Relaxed point defects in BeSnAs2 (Pna21)

Each is one defect in a periodic cell, named by the atoms that it adds and removes. Nearby atoms may have rearranged, and its site needn't be the most stable one. Unless it was free, the lattice is the bulk crystal's, which may come from another functional.

One As vacancy (As23Be12Sn12, charge +1), relaxed in r2SCAN:
47
Lattice="-6.8686 0 6.5495 0 -7.8966 6.5495 6.8686 7.8966 6.5495" pbc="T T T"
Be -0.741 -1.377 3.474
As 3.028 4.749 5.534
As -0.426 -0.783 5.585
As -0.704 -5.103 5.92
As 2.691 1.222 5.923
As -0.69 2.763 5.882
Be 3.996 2.977 6.548
Sn 0.666 -2.956 6.588
Sn -2.845 -0.986 6.587
Be 0.558 1.017 6.61
As -3.038 3.213 8.805
As 3.825 3.152 8.839
As -2.835 -4.76 8.855
As 0.392 0.752 8.857
As -6.147 -2.805 9.177
As 0.699 -2.713 9.194
As 4.169 -1.165 9.154
As -2.885 -1.057 9.2
As 0.698 5.108 9.17
As 4.099 6.701 9.164
Sn -3.984 -6.88 9.836
Sn -0.299 -5.114 9.806
Be -3.944 -2.951 9.826
Be 2.875 -2.874 9.806
Sn 2.812 0.956 9.84
Sn -4.301 1.148 9.834
Sn -0.647 2.945 9.833
Sn 6.236 2.931 9.817
Be -0.635 -0.982 9.86
Be 2.847 4.923 9.857
As -3.829 -3.142 12.091
As -0.415 -0.78 12.11
As 3.018 4.715 12.129
As -4.095 -6.68 12.468
As 2.722 1.208 12.464
As -0.728 2.745 12.454
Be -6.27 -6.877 12.646
Be -2.845 -4.907 13.093
Sn 0.625 -2.979 13.096
Sn 4.027 -0.966 13.096
Sn -2.825 -0.942 13.083
Be 0.577 0.992 13.104
Be 4.012 2.933 13.14
Sn 0.608 4.889 13.108
As 0.477 0.773 15.387
Be -0.547 -0.992 16.354
As -0.439 -0.828 18.656

One As vacancy (As23Be12Sn12, charge -1), loosely relaxed in r2SCAN:
47
Lattice="-6.8686 0 6.5495 0 -7.8966 6.5495 6.8686 7.8966 6.5495" pbc="T T T"
Be -0.702 -1.272 3.455
As 3.028 4.749 5.546
As -0.401 -0.76 5.588
As 2.703 1.218 5.81
As -4.084 1.219 5.94
As -0.711 2.784 5.888
As -0.707 -5.082 5.953
Be 3.996 2.939 6.527
Sn 0.681 -2.931 6.642
Sn -2.799 -0.996 6.632
Be 0.596 1.064 6.582
As 0.424 0.784 8.845
As 3.837 3.167 8.838
As -2.985 -4.69 8.864
As -3.084 3.101 8.872
As 4.157 -1.197 9.148
As -6.153 -2.755 9.194
As 0.702 -2.79 9.242
As -2.685 -1.177 9.215
As 0.708 5.133 9.175
As 4.123 6.744 9.173
Sn -4.443 0.857 9.624
Sn -0.45 -5.218 9.727
Sn -4.013 -6.845 9.838
Be -3.96 -2.917 9.833
Be 2.873 -2.939 9.794
Be -0.538 -0.999 9.832
Sn 2.83 0.959 9.833
Sn -0.668 2.962 9.808
Sn 6.241 2.966 9.848
Be 2.861 4.947 9.845
As -3.822 -3.144 12.11
As -0.404 -0.773 12.113
As 3.024 4.745 12.111
As -0.708 2.765 12.447
As 2.727 1.218 12.464
Be -6.251 -6.853 12.707
Sn 0.606 -2.985 13.097
Sn 4.027 -0.96 13.104
Sn -2.834 -0.909 13.065
Be 0.577 1 13.112
Sn 0.624 4.91 13.117
Be -2.824 -4.894 13.167
Be 3.983 2.965 13.158
As 0.437 0.785 15.406
Be -0.564 -0.984 16.355
As -0.431 -0.8 18.667

One Be vacancy (As24Be11Sn12, charge -2), relaxed in r2SCAN:
47
Lattice="-6.8686 0 6.5495 0 -7.8966 6.5495 6.8686 7.8966 6.5495" pbc="T T T"
As 0.437 0.801 2.204
Be -0.549 -0.943 3.268
As -0.372 -0.796 5.55
As 3.001 4.723 5.55
As -0.681 -5.246 5.887
As 2.741 1.191 5.928
As -0.717 2.754 5.921
Sn 0.568 -3.047 6.527
Sn -2.793 -0.921 6.523
Be 0.587 0.987 6.564
Be 4.008 2.949 6.552
As -2.998 -4.737 8.816
As 0.425 0.777 8.847
As -3.031 3.137 8.835
As 3.836 3.171 8.821
As -6.168 -2.741 9.13
As 4.15 6.702 9.149
As 0.687 -2.778 9.158
As -2.725 -1.193 9.16
As 4.138 -1.211 9.175
As 0.688 5.154 9.196
Sn -0.59 -4.978 9.837
Be 2.848 -2.957 9.822
Be -4.002 -2.946 9.806
Be -0.575 -1 9.833
Sn -4.091 0.949 9.849
Sn 2.835 0.973 9.842
Sn -0.624 2.97 9.841
Be 2.87 4.97 9.837
Sn -4.013 -6.92 9.883
Sn 6.249 3.011 9.851
As -3.861 -3.193 12.094
As -0.421 -0.794 12.115
As 3.032 4.753 12.111
As -4.24 -6.743 12.49
As 2.72 1.195 12.463
As -0.706 2.761 12.457
Sn 0.589 4.993 13.043
Be -2.879 -5.01 13.084
Sn 0.61 -2.988 13.125
Sn -2.836 -1.006 13.102
Sn 4.091 -0.98 13.067
Be 0.568 0.991 13.113
Be 4.035 2.964 13.07
As 0.431 0.807 15.389
Be -0.583 -0.964 16.408
As -0.384 -0.652 18.681

One Be vacancy (As24Be11Sn12, charge -1, atomic moments summing to 0.6 μB), loosely relaxed in r2SCAN:
47
Lattice="-6.8686 0 6.5495 0 -7.8966 6.5495 6.8686 7.8966 6.5495" pbc="T T T"
As 0.465 0.812 2.173
Be -0.524 -0.948 3.265
As -0.387 -0.785 5.543
As 3.01 4.738 5.548
As -0.675 -5.252 5.89
As 2.73 1.19 5.928
As -0.737 2.735 5.915
Sn 0.556 -3.039 6.535
Sn -2.803 -0.953 6.539
Be 0.567 0.984 6.573
Be 3.996 2.961 6.551
As -2.993 -4.738 8.83
As 0.426 0.777 8.847
As -3.031 3.148 8.844
As 3.84 3.172 8.814
As -6.161 -2.747 9.141
As 0.688 -2.774 9.16
As -2.721 -1.197 9.165
As 4.141 -1.205 9.181
As 0.699 5.153 9.186
As 4.163 6.712 9.157
Sn -0.58 -4.982 9.833
Be -3.997 -2.955 9.817
Be 2.849 -2.956 9.829
Be -0.568 -1.002 9.834
Sn 2.838 0.975 9.838
Sn -0.617 2.97 9.834
Be 2.882 4.957 9.834
Sn -4.038 -6.928 9.859
Sn -4.076 0.946 9.858
Sn 6.242 3.007 9.854
As -3.878 -3.18 12.099
As -0.425 -0.796 12.106
As 3.038 4.736 12.103
As -0.713 2.769 12.447
As -4.252 -6.761 12.484
As 2.721 1.202 12.457
Be -2.912 -4.966 13.119
Sn 0.601 -2.984 13.121
Sn -2.836 -0.999 13.112
Sn 4.088 -0.955 13.087
Be 0.555 0.995 13.104
Be 4.033 2.965 13.087
Sn 0.607 4.979 13.061
As 0.419 0.812 15.37
Be -0.563 -0.971 16.394
As -0.361 -0.675 18.655

One Sn vacancy (As24Be12Sn11, charge -4), relaxed in r2SCAN:
47
Lattice="-6.8686 0 6.5495 0 -7.8966 6.5495 6.8686 7.8966 6.5495" pbc="T T T"
As 0.408 0.815 2.281
Be -0.567 -0.926 3.349
As -0.291 -0.953 5.586
As 3.029 4.74 5.561
As -4.146 1.192 5.942
As 2.736 1.167 5.898
As -0.687 2.73 5.873
As -0.711 -5.057 5.978
Sn -2.66 -0.969 6.495
Be 0.556 0.933 6.459
Be 3.998 2.933 6.55
As -2.993 -4.739 8.818
As 0.417 0.749 8.794
As -3.042 3.197 8.81
As 3.862 3.163 8.836
As 0.722 -2.729 8.957
As -2.701 -1.213 9.147
As 4.143 -1.203 9.145
As -6.179 -2.756 9.199
As 0.687 5.143 9.165
As 4.143 6.708 9.189
Sn -0.529 -4.793 9.787
Be 2.78 -2.896 9.833
Be -0.52 -1.052 9.84
Sn -4.031 0.958 9.81
Sn 2.819 0.959 9.812
Sn -0.625 2.947 9.801
Be 2.855 4.951 9.84
Sn -4.024 -6.894 9.873
Be -3.968 -2.951 9.893
Sn 6.242 2.973 9.985
As -4.056 -3.197 12.136
As -0.453 -0.758 12.117
As 3.023 4.739 12.122
As -0.718 2.751 12.438
As 2.67 1.183 12.451
Be -2.871 -4.873 13.021
Sn -2.905 -1.124 13.019
Be -6.342 -6.836 13.102
Sn 0.59 -2.973 13.067
Sn 4.045 -0.959 13.113
Be 0.531 0.979 13.113
Be 4.032 2.886 13.071
Sn 0.611 4.923 13.128
As 0.433 0.821 15.393
Be -0.574 -0.961 16.375
As -0.409 -0.754 18.661

One Sn vacancy (As24Be12Sn11, charge -2, atomic moments summing to 1.1 μB), relaxed in r2SCAN:
47
Lattice="-6.8686 0 6.5495 0 -7.8966 6.5495 6.8686 7.8966 6.5495" pbc="T T T"
As 0.401 0.796 2.307
Be -0.575 -0.996 3.299
As -0.376 -0.807 5.549
As 3.015 4.739 5.549
As -0.688 2.735 5.84
As -4.147 1.18 5.935
As 2.731 1.192 5.902
As -0.683 -5.066 5.954
Be 0.578 0.972 6.534
Sn -2.75 -0.994 6.554
Be 4 2.951 6.552
As -3.003 -4.749 8.834
As 0.415 0.767 8.835
As -3.046 3.193 8.827
As 3.852 3.165 8.837
As 0.712 -2.715 8.899
As -6.191 -2.794 9.188
As -2.703 -1.209 9.184
As 4.135 -1.205 9.171
As 0.688 5.141 9.171
As 4.134 6.687 9.183
Sn -0.53 -4.79 9.752
Be -4.001 -2.957 9.832
Be 2.766 -2.902 9.81
Be -0.513 -1.062 9.84
Sn -4.041 0.965 9.819
Sn 2.822 0.965 9.821
Sn -0.627 2.964 9.813
Be 2.849 4.944 9.84
Sn -4.032 -6.921 9.858
Sn 6.229 2.937 9.943
As -3.853 -3.188 12.06
As -0.443 -0.783 12.113
As 3.016 4.731 12.118
As -0.717 2.75 12.444
As 2.704 1.19 12.454
Be -6.331 -6.855 13.114
Be -2.863 -4.919 13.072
Sn 0.603 -2.987 13.087
Sn -2.885 -1.035 13.088
Sn 4.049 -0.971 13.105
Be 0.541 0.98 13.114
Be 4.036 2.942 13.094
Sn 0.604 4.925 13.117
As 0.431 0.796 15.385
Be -0.574 -0.972 16.374
As -0.413 -0.76 18.656

One Sn vacancy (As24Be12Sn11, charge -3, atomic moments summing to 0.5 μB), loosely relaxed in r2SCAN:
47
Lattice="-6.8686 0 6.5495 0 -7.8966 6.5495 6.8686 7.8966 6.5495" pbc="T T T"
As 0.402 0.806 2.283
Be -0.58 -0.923 3.358
As -0.293 -0.95 5.591
As 3.01 4.74 5.556
As -4.154 1.166 5.942
As 2.71 1.188 5.896
As -0.707 2.735 5.866
As -0.66 -5.037 5.96
Sn -2.661 -0.977 6.504
Be 0.532 0.933 6.478
Be 3.991 2.944 6.55
As -2.997 -4.743 8.827
As 0.409 0.749 8.804
As -3.045 3.188 8.831
As 3.854 3.166 8.833
As 0.713 -2.744 8.923
As -6.207 -2.752 9.199
As -2.704 -1.21 9.155
As 4.132 -1.208 9.16
As 0.691 5.142 9.17
As 4.144 6.705 9.183
Sn -0.528 -4.805 9.781
Be -4.003 -2.954 9.841
Be 2.764 -2.91 9.831
Be -0.513 -1.065 9.837
Sn -4.047 0.955 9.811
Sn 2.817 0.964 9.809
Sn -0.623 2.953 9.806
Be 2.858 4.953 9.841
Sn -4.023 -6.91 9.87
Sn 6.235 2.963 9.953
As -3.894 -3.206 12.074
As -0.442 -0.768 12.111
As 3.022 4.747 12.12
As 2.702 1.198 12.442
As -0.719 2.76 12.443
Be -6.336 -6.849 13.108
Be -2.88 -4.923 13.072
Sn 0.583 -2.983 13.082
Sn -2.901 -1.05 13.065
Sn 4.036 -0.966 13.11
Be 0.539 0.989 13.114
Be 4.047 2.949 13.088
Sn 0.616 4.931 13.127
As 0.435 0.811 15.39
Be -0.576 -0.968 16.374
As -0.423 -0.762 18.657

One Sn vacancy (As24Be12Sn11, charge -1, atomic moments summing to 1.6 μB), relaxed in r2SCAN:
47
Lattice="-6.8686 0 6.5495 0 -7.8966 6.5495 6.8686 7.8966 6.5495" pbc="T T T"
As 0.414 0.773 2.308
Be -0.583 -0.996 3.307
As 2.999 4.741 5.529
As -0.389 -0.813 5.555
As -4.155 1.185 5.928
As 2.731 1.197 5.902
As -0.684 2.736 5.853
As -0.73 -5.107 5.969
Sn -2.772 -0.986 6.547
Be 0.582 0.969 6.532
Be 3.998 2.952 6.544
As 0.424 0.773 8.824
As -3.011 3.165 8.815
As 3.855 3.168 8.832
As -3.023 -4.74 8.853
As 0.723 -2.752 8.993
As -6.191 -2.775 9.191
As -2.724 -1.21 9.171
As 4.148 -1.202 9.162
As 0.695 5.143 9.165
As 4.134 6.693 9.178
Sn -0.562 -4.859 9.773
Be -4.016 -2.946 9.841
Be 2.841 -2.937 9.771
Be -0.548 -1.034 9.803
Sn -4.033 0.966 9.825
Sn 2.83 0.966 9.821
Sn -0.609 2.967 9.817
Be 2.855 4.949 9.831
Sn -4.04 -6.926 9.858
Sn 6.24 2.961 9.922
As -3.816 -3.177 12.074
As -0.427 -0.782 12.087
As 2.998 4.744 12.11
As -0.716 2.765 12.442
As 2.714 1.204 12.45
Be -6.323 -6.873 13.122
Be -2.858 -4.936 13.073
Sn 0.6 -2.982 13.089
Sn -2.858 -1.006 13.091
Sn 4.038 -0.97 13.096
Be 0.547 0.987 13.113
Be 3.993 2.975 13.117
Sn 0.601 4.932 13.122
As 0.425 0.801 15.39
Be -0.565 -0.97 16.376
As -0.423 -0.762 18.656

One interstitial As atom (As25Be12Sn12, charge +1), loosely relaxed in r2SCAN:
49
Lattice="-6.8686 0 6.5495 0 -7.8966 6.5495 6.8686 7.8966 6.5495" pbc="T T T"
As 0.364 0.721 2.289
Be -0.573 -1.023 3.286
As -0.391 -0.765 5.541
As 3.074 4.739 5.489
As -0.678 -5.139 5.901
As -4.118 1.165 5.897
As 2.739 1.236 5.922
As -0.662 2.759 5.915
Sn 0.611 -2.956 6.538
Be 4.048 2.976 6.522
Sn -2.764 -0.981 6.554
Be 0.603 0.983 6.568
As -3.012 -4.739 8.831
As 0.488 0.786 8.841
As 3.926 3.182 8.811
As 4.205 -1.16 9.135
As 4.2 6.68 9.132
As -6.133 -2.744 9.162
As 0.643 -2.692 9.166
As -2.648 -1.23 9.161
As 0.906 5.201 9.182
Sn -3.986 -6.958 9.816
Sn -0.612 -4.929 9.823
Be -3.985 -2.929 9.78
Be 2.84 -2.883 9.807
Sn 6.321 2.974 9.828
Be -0.56 -0.908 9.888
Sn -4.099 0.813 9.89
Sn 2.881 1.015 9.858
Sn -0.32 2.998 9.918
Be 2.999 4.967 9.854
As -3.865 -3.087 12.036
As -0.365 -0.761 12.135
As 3.069 4.735 12.112
As 2.764 1.223 12.468
As -0.657 2.757 12.485
Be -2.881 -4.891 12.96
Be -6.279 -6.907 13.113
Sn 0.687 -2.965 13.111
Sn 4.094 -0.966 13.069
Sn -2.787 -0.934 13.074
Be 0.635 1.002 13.13
Be 4.05 2.961 13.114
Sn 0.66 4.938 13.108
As -4.157 -4.927 14.983
As -2.092 -3.781 14.981
As 0.476 0.783 15.391
Be -0.482 -0.994 16.365
As -0.37 -0.782 18.629

One interstitial As atom (As25Be12Sn12, charge +3), loosely relaxed in r2SCAN:
49
Lattice="-6.8686 0 6.5495 0 -7.8966 6.5495 6.8686 7.8966 6.5495" pbc="T T T"
As 0.511 0.889 2.317
Be -0.625 -1.01 3.252
As -0.515 -0.568 5.486
As 3.035 4.738 5.544
As -4.009 1.122 5.802
As -0.7 -5.043 5.892
As -0.643 2.843 5.92
As 2.745 1.219 6.002
Sn 0.509 -2.723 6.486
Sn -2.801 -1.057 6.646
Be 0.589 1.063 6.586
Be 4.031 2.99 6.579
As -3.036 -4.682 8.83
As 0.446 0.786 8.833
As -2.985 3.177 8.922
As 3.852 3.202 8.851
As 0.684 -2.688 9.139
As 4.135 6.716 9.142
As -6.174 -2.715 9.174
As 4.159 -1.196 9.211
As 0.734 5.184 9.178
As -2.702 -1.227 9.254
Sn -4.074 -6.9 9.67
Be -4.043 -2.941 9.832
Be 2.845 -2.884 9.84
Sn 2.862 0.989 9.84
Sn 6.266 3.007 9.796
Be 2.88 4.984 9.837
Sn -0.65 -4.827 9.869
Be -0.574 -0.929 9.865
Sn -0.463 2.988 9.853
Sn -3.944 0.948 9.985
As -3.887 -3.1 12.144
As -0.4 -0.74 12.106
As 3.032 4.729 12.091
As -0.701 2.781 12.444
As 2.741 1.223 12.451
Be -6.308 -6.965 12.995
Be -2.764 -4.925 13.062
Sn 0.664 -2.894 13.115
Sn 4.046 -0.957 13.071
Be 0.59 1.023 13.085
Be 3.989 2.964 13.128
Sn 0.627 4.926 13.109
Sn -2.768 -0.929 13.178
As -5.062 -5.143 13.954
As 0.372 0.808 15.358
Be -0.569 -0.972 16.371
As -0.417 -0.807 18.628

One interstitial As atom (As25Be12Sn12, charge -1), loosely relaxed in r2SCAN:
49
Lattice="-6.8686 0 6.5495 0 -7.8966 6.5495 6.8686 7.8966 6.5495" pbc="T T T"
As 0.311 0.736 2.237
Be -0.512 -1.003 3.303
As 3.234 4.695 5.39
As -0.444 -0.798 5.568
As -0.719 -5.149 5.866
As -4.109 1.191 5.904
As 2.661 1.16 5.926
As -0.677 2.796 5.925
Sn 0.586 -2.997 6.563
Sn -2.844 -1.002 6.583
Be 0.518 0.987 6.571
Be 3.954 2.921 6.572
As 0.306 0.795 8.841
As -3.306 3.055 8.832
As 3.772 3.251 8.826
As 1.385 5.857 8.801
As -3.047 -4.754 8.863
As 4.261 6.712 9.139
As -6.167 -2.769 9.183
As 0.619 -2.742 9.175
As -2.782 -1.211 9.199
As 3.949 -0.994 9.221
Sn -4.025 -6.978 9.836
Sn -0.636 -4.949 9.842
Be 2.813 -2.905 9.757
Be -0.639 -0.983 9.822
Sn 6.223 2.92 9.753
Be -4.025 -2.971 9.865
Sn -4.22 0.888 9.865
Sn 2.633 1.143 9.854
Be 3.046 4.988 9.921
Sn -0.945 2.754 9.987
As -3.858 -3.17 12.147
As -0.433 -0.794 12.078
As 3.024 4.69 12.141
As -0.355 7.077 12.085
As 2.709 1.195 12.484
As -0.731 2.649 12.583
Sn 0.801 -2.951 12.974
Sn 4.091 -0.992 13.046
Be -6.28 -6.907 13.07
Be -2.852 -4.952 13.142
Be 4.021 2.921 13.145
Sn 0.602 4.874 13.107
Sn -2.823 -0.976 13.152
Be 0.592 0.892 13.152
As -0.893 -2.99 15.332
As 0.435 0.64 15.406
Be -0.73 -1.013 16.443

One interstitial As atom (As25Be12Sn12, charge -3), loosely relaxed in r2SCAN:
49
Lattice="-6.8686 0 6.5495 0 -7.8966 6.5495 6.8686 7.8966 6.5495" pbc="T T T"
As 0.408 0.779 2.226
Be -0.469 -0.917 3.313
As 2.959 4.699 5.456
As -0.458 -0.76 5.581
As -0.771 -5.136 5.857
As 2.639 1.213 5.9
As -0.795 2.737 5.862
Be 3.922 2.973 6.541
Sn 0.547 -2.98 6.557
Sn -2.875 -0.983 6.571
Be 0.507 1.007 6.588
As -3.301 3.154 8.722
As -3.061 -4.743 8.821
As 0.327 0.824 8.836
As 3.793 3.224 8.81
As 1.311 5.918 8.859
As -1.136 4.414 8.955
As 4.134 -1.226 9.148
As -6.155 -2.698 9.231
As 0.572 -2.682 9.166
As -2.774 -1.182 9.192
As 4.321 6.725 9.167
Sn 2.77 0.947 9.748
Sn 6.251 2.96 9.74
Sn -4.011 -6.983 9.813
Sn -0.637 -4.938 9.795
Be -4.021 -2.945 9.832
Be 2.743 -2.941 9.761
Be -0.656 -0.933 9.828
Sn -4.074 1.006 9.836
Be 3.029 5.011 9.881
Sn 0.541 3.041 10.299
As -3.909 -3.153 12.095
As -0.476 -0.789 12.096
As 2.954 4.719 12.119
As -4.199 -6.719 12.42
As 2.655 1.203 12.409
As -0.788 2.694 12.592
Be -6.363 -6.934 13.037
Be -2.972 -4.97 13.076
Sn -2.876 -0.955 13.105
Sn 3.964 -1.019 13.08
Be 3.954 2.93 13.098
Sn 0.525 -2.997 13.16
Be 0.532 0.941 13.186
Sn 0.533 4.88 13.191
As 0.442 0.64 15.434
Be -0.593 -1.245 16.407
As -0.465 -0.872 18.63

One interstitial As atom (As25Be12Sn12, charge -2, atomic moments summing to 0.5 μB), loosely relaxed in r2SCAN:
49
Lattice="-6.8686 0 6.5495 0 -7.8966 6.5495 6.8686 7.8966 6.5495" pbc="T T T"
As 0.323 0.73 2.235
Be -0.501 -0.999 3.31
As 3.222 4.694 5.395
As -0.438 -0.762 5.558
As -0.731 -5.171 5.865
As -4.122 1.185 5.902
As 2.66 1.163 5.927
As -0.703 2.761 5.913
Sn 0.577 -2.99 6.55
Sn -2.833 -0.999 6.579
Be 0.515 0.99 6.567
Be 3.952 2.919 6.568
As 0.325 0.797 8.825
As -3.329 3.064 8.808
As 3.781 3.262 8.826
As 1.401 5.846 8.814
As -3.052 -4.755 8.86
As 4.275 6.714 9.136
As -6.155 -2.772 9.212
As 0.614 -2.754 9.185
As -2.778 -1.206 9.201
As 3.951 -0.994 9.226
Sn -4.012 -6.987 9.838
Sn -0.646 -4.97 9.844
Be 2.804 -2.903 9.763
Be -0.632 -0.972 9.819
Sn 6.229 2.909 9.756
Be -4.019 -2.966 9.874
Sn -4.21 0.893 9.867
Sn 2.646 1.149 9.851
Be 3.06 4.996 9.934
Sn -0.986 2.703 9.99
As -0.434 -0.743 12.063
As -3.855 -3.168 12.154
As 3.026 4.694 12.154
As 2.708 1.202 12.482
As -0.748 2.63 12.571
Sn 0.773 -2.942 12.969
Sn 4.099 -0.993 13.035
Be -6.289 -6.905 13.075
Be -2.863 -4.969 13.128
Be 4.017 2.917 13.142
Sn 0.594 4.886 13.114
Sn -2.808 -0.972 13.152
Be 0.591 0.906 13.155
As -0.873 -3.01 15.36
As 0.447 0.628 15.403
Be -0.729 -1.01 16.445
As -0.351 -0.786 18.626

One interstitial Sn atom (As24Be12Sn13, charge +4), loosely relaxed in r2SCAN:
49
Lattice="-6.8686 0 6.5495 0 -7.8966 6.5495 6.8686 7.8966 6.5495" pbc="T T T"
As 0.367 0.797 2.22
Be -0.656 -0.907 3.241
Sn 0.566 -2.929 5.38
As -0.445 -0.583 5.517
As -0.693 -5.142 5.814
As 3.135 4.725 5.807
As 2.741 1.235 5.914
As -0.671 2.708 5.952
Sn -2.834 -0.966 6.547
Be 0.654 0.98 6.639
Be 4.075 2.896 6.624
Sn 2.328 -2.958 7.793
As -3.075 -4.787 8.815
As 3.724 3.085 8.835
As 0.342 0.764 8.866
As -3.021 3.056 8.959
As -6.34 -2.816 9.123
As 4.052 -1.234 9.15
As -2.81 -1.227 9.156
As 0.697 5.127 9.209
As 4.093 6.685 9.214
Be -4.12 -2.976 9.618
As 0.608 -2.737 9.67
Sn 6.125 2.807 9.704
Be -0.696 -0.921 9.848
Be 2.855 4.926 9.839
Sn -4.095 -6.966 9.851
Sn -0.7 -5.002 9.873
Sn -4.158 0.891 9.861
Sn 2.735 0.933 9.891
Sn -0.545 2.977 9.902
Be 2.896 -3.036 10.234
As -3.48 -3.163 11.903
As -0.22 -0.801 12.1
As 3.057 4.746 12.091
As -4.151 -6.691 12.46
As 2.821 1.229 12.487
As -0.66 2.727 12.494
Sn -2.634 -0.81 12.997
Sn 0.638 4.935 12.997
Be -6.272 -6.88 13.059
Be -2.789 -5.067 13.149
Be 0.701 1.013 13.121
Be 4.048 3.013 13.084
Sn 0.677 -3.037 13.174
Sn 4.105 -0.922 13.185
As 0.403 0.681 15.335
Be -0.566 -1.042 16.384
As -0.418 -0.756 18.636

One interstitial Sn atom (As24Be12Sn13, charge +2), loosely relaxed in r2SCAN:
49
Lattice="-6.8686 0 6.5495 0 -7.8966 6.5495 6.8686 7.8966 6.5495" pbc="T T T"
As 0.446 0.787 2.311
Be -0.618 -1 3.269
As -0.55 -0.524 5.487
As 3.019 4.743 5.536
As -4.09 1.14 5.825
As -0.728 -5.04 5.868
As -0.662 2.844 5.919
As 2.738 1.23 5.965
Sn 0.486 -2.671 6.388
Sn -2.85 -1.005 6.593
Be 0.592 1.08 6.58
Be 4.031 2.986 6.55
Sn 1.73 -4.931 7.676
As -3.08 -4.72 8.816
As 0.477 0.789 8.832
As 3.863 3.183 8.826
As -2.822 3.149 8.932
As 0.645 -2.676 9.132
As 4.159 6.699 9.12
As -6.166 -2.723 9.187
As -2.695 -1.243 9.203
As 4.173 -1.223 9.183
As 0.767 5.179 9.171
Sn -4.046 -6.952 9.749
Be -4.028 -2.941 9.835
Be 2.873 -2.914 9.826
Sn 2.889 0.966 9.829
Sn 6.271 2.987 9.785
Be 2.904 4.978 9.824
Sn -0.714 -4.87 9.877
Be -0.592 -0.898 9.869
Sn -3.94 0.913 9.945
Sn -0.393 2.982 9.914
As -3.865 -3.085 12.121
As -0.398 -0.724 12.111
As 3.026 4.735 12.089
As 2.747 1.216 12.441
As -0.669 2.786 12.49
Be -6.324 -6.958 13.014
Be -2.78 -4.941 13.071
Sn 0.647 -2.897 13.108
Sn 4.048 -0.962 13.064
Sn -2.779 -0.921 13.143
Be 0.609 1.024 13.113
Be 3.988 2.969 13.104
Sn 0.639 4.951 13.122
As 0.409 0.778 15.376
Be -0.559 -0.995 16.366
As -0.43 -0.804 18.617

One interstitial Sn atom (As24Be12Sn13, charge +3, atomic moments summing to 0.6 μB), loosely relaxed in r2SCAN:
49
Lattice="-6.8686 0 6.5495 0 -7.8966 6.5495 6.8686 7.8966 6.5495" pbc="T T T"
As 0.384 0.767 2.207
Be -0.625 -0.941 3.226
Sn 0.663 -2.923 5.412
As -0.442 -0.593 5.498
As -0.669 -5.117 5.816
As 3.145 4.719 5.809
As 2.73 1.215 5.905
As -0.72 2.679 5.966
Sn -2.826 -0.966 6.54
Be 0.641 0.964 6.631
Be 4.073 2.877 6.62
Sn 2.083 -2.776 7.865
As -3.068 -4.796 8.781
As 3.76 3.089 8.833
As 0.369 0.737 8.86
As -3.06 3.105 8.918
As -6.271 -2.823 9.107
As -2.769 -1.21 9.144
As 4.03 -1.239 9.147
As 0.685 5.1 9.165
As 4.109 6.685 9.207
Be -4.049 -2.973 9.649
Sn 6.167 2.826 9.716
Sn -4.086 -6.962 9.847
Sn -4.132 0.912 9.839
Be 2.85 4.929 9.817
Sn -0.725 -5.063 9.883
As 0.57 -2.818 9.931
Be -0.663 -0.933 9.897
Sn 2.754 0.943 9.892
Sn -0.583 2.954 9.86
Be 2.933 -3.056 10.219
As -3.432 -3.194 11.895
As -0.256 -0.713 12.145
As 3.045 4.75 12.076
As -4.152 -6.698 12.454
As 2.816 1.234 12.486
As -0.667 2.728 12.469
Be -6.277 -6.882 13.042
Sn -2.666 -0.858 12.994
Sn 0.624 4.94 12.998
Sn 0.651 -3.019 13.101
Be 0.697 1.05 13.146
Be 4.057 3.011 13.057
Be -2.841 -5.029 13.161
Sn 4.107 -0.923 13.177
As 0.411 0.685 15.342
Be -0.562 -1.057 16.36
As -0.422 -0.75 18.609

As in place of one Be atom (As25Be11Sn12, charge +3), relaxed in r2SCAN:
48
Lattice="-6.8686 0 6.5495 0 -7.8966 6.5495 6.8686 7.8966 6.5495" pbc="T T T"
As 0.412 0.806 2.471
Be -0.627 -1.061 3.246
As -0.411 -0.741 5.512
As 3.001 4.698 5.539
As -0.801 -4.976 5.845
As -3.989 1.182 5.853
As 2.73 1.201 5.916
As -0.731 2.75 5.909
Be 0.585 1.005 6.548
Be 4.013 2.949 6.547
Sn 0.68 -2.883 6.582
Sn -2.767 -1.073 6.593
As -3.051 -4.714 8.844
As 0.416 0.787 8.815
As 3.816 3.155 8.809
As -3.02 3.193 8.85
As -6.153 -2.757 9.183
As 0.711 -2.707 9.188
As -2.718 -1.226 9.195
As 4.14 -1.206 9.183
As 0.699 5.141 9.171
As 4.121 6.663 9.156
Sn -4.039 -6.946 9.743
Sn 6.236 2.97 9.722
Be 2.861 -2.928 9.846
Be -0.576 -0.955 9.828
Sn 2.818 0.956 9.814
Sn -0.595 2.975 9.81
Be 2.846 4.937 9.8
Sn -0.659 -4.807 9.858
Be -4.018 -2.934 9.856
Sn -3.933 0.983 9.864
As -3.832 -3.139 12.102
As -0.413 -0.781 12.092
As 3.084 4.695 12.055
As -0.457 6.953 12.051
As 2.718 1.173 12.433
As -0.71 2.751 12.428
As -6.3 -6.901 13.108
Sn 0.603 -2.968 13.104
Sn -2.796 -0.955 13.121
Sn 3.961 -1.012 13.108
Be 0.58 0.979 13.077
Sn 0.712 4.811 13.139
Be -2.858 -4.857 13.16
Be 3.938 2.895 13.157
As 0.42 0.778 15.358
Be -0.572 -0.971 16.291
